Relaxed structures from a DFT study of interstitial H in amorphous In-Zn oxide (In:Zn = 5:1)

They can include metastable forms and reference structures, such as a clean host or a free molecule. Learned potentials proposed many of the starting structures, and made any amorphous part.

A periodic cell (In60O102Zn12), relaxed in r2SCAN:
174
Lattice="13.2524 0 0 0 13.2524 0 0 0 13.2524" pbc="T T T"
O 12.258 5.418 0.024
O 4.354 2.306 0.141
In 10.849 6.952 0.057
In 6.915 9.68 0.122
O 4.794 9.883 0.211
In 7.495 6.473 0.346
Zn 4.313 11.709 0.358
O 6.433 4.681 0.485
In 10.033 11.502 0.563
O 8.901 0.083 0.68
O 11.419 2.848 0.742
O 6.07 12.697 0.842
O 1.775 4.097 0.906
Zn 9.775 4.346 1.127
O 1.566 9.252 1.328
O 3.107 12.94 1.308
O 6.872 8.115 1.472
O 11.711 10.201 1.467
O 8.502 10.522 1.632
In 4.819 1.043 1.75
In 10.154 1.396 1.709
In 12.95 11.963 1.72
In 1.648 2.197 1.775
In 2.357 5.91 1.845
In 12.678 4.554 1.858
In 12.973 8.313 1.925
O 10.971 7.637 2.037
O 8.397 5.748 2.137
O 11.04 12.753 2.079
O 8.836 2.988 2.223
In 7.013 4.13 2.418
O 3.563 7.609 2.378
O 0.571 0.544 2.513
In 7.262 12.009 2.538
O 0.414 6.315 2.605
Zn 10.155 9.528 2.593
O 10.873 4.774 2.903
O 5.968 2.417 3
O 3.243 1.816 3.075
O 0.409 3.27 3.175
Zn 7.249 8.591 3.215
In 2.354 9.345 3.323
O 0.899 11.263 3.271
In 2.419 12.802 3.313
In 9.868 6.583 3.501
O 5.573 13.052 3.526
O 8.394 0.068 3.632
O 3.045 5.029 3.675
O 3.526 11.023 3.694
O 10.929 1.653 3.763
O 9.079 8.502 3.941
O 5.779 4.944 3.966
O 0.204 8.824 4.011
O 6.738 10.426 4.038
In 4.301 3.311 4.199
In 9.84 3.416 4.211
In 4.435 6.845 4.162
O 10.794 10.653 4.173
In 12.991 1.427 4.258
In 10.296 12.78 4.261
Zn 1.209 4.51 4.429
In 6.804 1.187 4.653
O 6.358 7.633 4.719
In 12.846 10.798 4.835
In 5.156 11.479 4.889
O 8.862 5.374 4.97
O 1.752 0.591 5.123
O 3.03 8.268 5.089
O 12.28 12.898 5.24
O 8.317 2.459 5.335
O 11.128 7.212 5.277
In 13.214 7.44 5.515
In 6.9 5.645 5.629
O 0.188 2.893 5.723
In 10.257 9.237 5.694
Zn 7.023 9.259 5.692
O 5.093 1.981 5.84
O 1.058 5.759 5.861
O 3.225 3.812 6.131
O 10.68 3.931 6.148
O 1.259 10.508 6.182
O 4.831 6.094 6.306
O 9.728 12.728 6.286
O 6.425 12.829 6.271
O 3.808 11.77 6.49
In 1.953 2.255 6.571
O 11.754 10.457 6.743
In 1.804 12.449 6.668
In 9.984 5.866 6.755
In 3.142 9.56 6.785
O 8.554 9.601 6.77
In 2.817 5.984 6.899
O 5.383 9.601 6.91
In 9.01 2.867 7.239
O 6.839 4.132 7.283
O 7.707 6.76 7.296
In 11.504 12.763 7.334
In 4.762 0.308 7.407
In 12.232 3.297 7.393
In 8.127 12.777 7.449
In 4.886 3.492 7.486
O 0.232 8.088 7.503
In 5.568 7.566 7.732
O 2.695 0.773 7.822
O 11.014 1.689 7.91
O 10.589 7.486 7.894
O 3.368 7.737 7.974
In 0.102 10.145 8.105
O 0.221 12.585 8.07
O 0.786 2.672 8.402
O 8.339 1.369 8.488
O 9.423 4.54 8.489
O 12.628 5.025 8.467
In 8.745 8.331 8.46
O 3.113 4.803 8.658
O 2.159 10.11 8.714
O 5.272 1.893 8.809
In 12.397 7.033 8.929
In 5.856 10.61 8.852
O 7.624 11.627 9.013
In 7.418 5.241 9.072
O 6.793 8.716 9.164
O 4.641 12.39 9.232
In 1.189 4.503 9.432
O 5.623 6.242 9.352
O 10.848 12.433 9.352
In 1.119 0.922 9.505
Zn 7.125 2.011 9.809
In 10.426 1.305 9.943
In 2.58 8.302 9.909
O 1.076 6.74 10.048
O 8.707 6.598 10.087
O 9.57 9.446 10.06
O 4.491 9.681 10.084
O 12.707 10.03 10.111
Zn 4.07 5.617 10.282
In 3.042 11.181 10.434
In 9.175 11.511 10.45
In 4.394 0.815 10.593
O 2.631 1.859 10.635
O 7.224 3.781 10.607
O 1.344 12.442 10.621
In 10.065 5.104 10.673
Zn 5.601 8.038 10.672
O 12.476 1.01 10.783
O 10.846 3.212 10.896
O 11.539 6.767 10.859
In 12.524 12.074 10.905
O 8.931 0.326 11.026
Zn 8.557 8.151 11.222
O 3.885 7.319 11.266
In 11.293 9.139 11.344
O 0.747 4.148 11.422
O 6.229 1.339 11.471
O 4.11 4.212 11.471
O 2.201 9.557 11.674
O 10.84 11.244 11.929
O 3.689 12.543 11.93
In 0.432 6.354 12.052
O 6.887 7.907 12.111
O 7.75 11.132 12.102
In 12.512 2.7 12.16
In 5.833 3.408 12.227
In 2.571 3.18 12.339
In 7.434 13.204 12.486
Zn 1.867 13.132 12.637
O 9.746 8.563 12.7
O 9.37 5.485 12.8
O 12.742 8.275 12.813
Zn 0.719 9.911 12.85
O 1.086 1.684 13.032
O 0.327 11.83 12.991
O 2.098 6.741 13.221
In 3.318 8.422 13.193
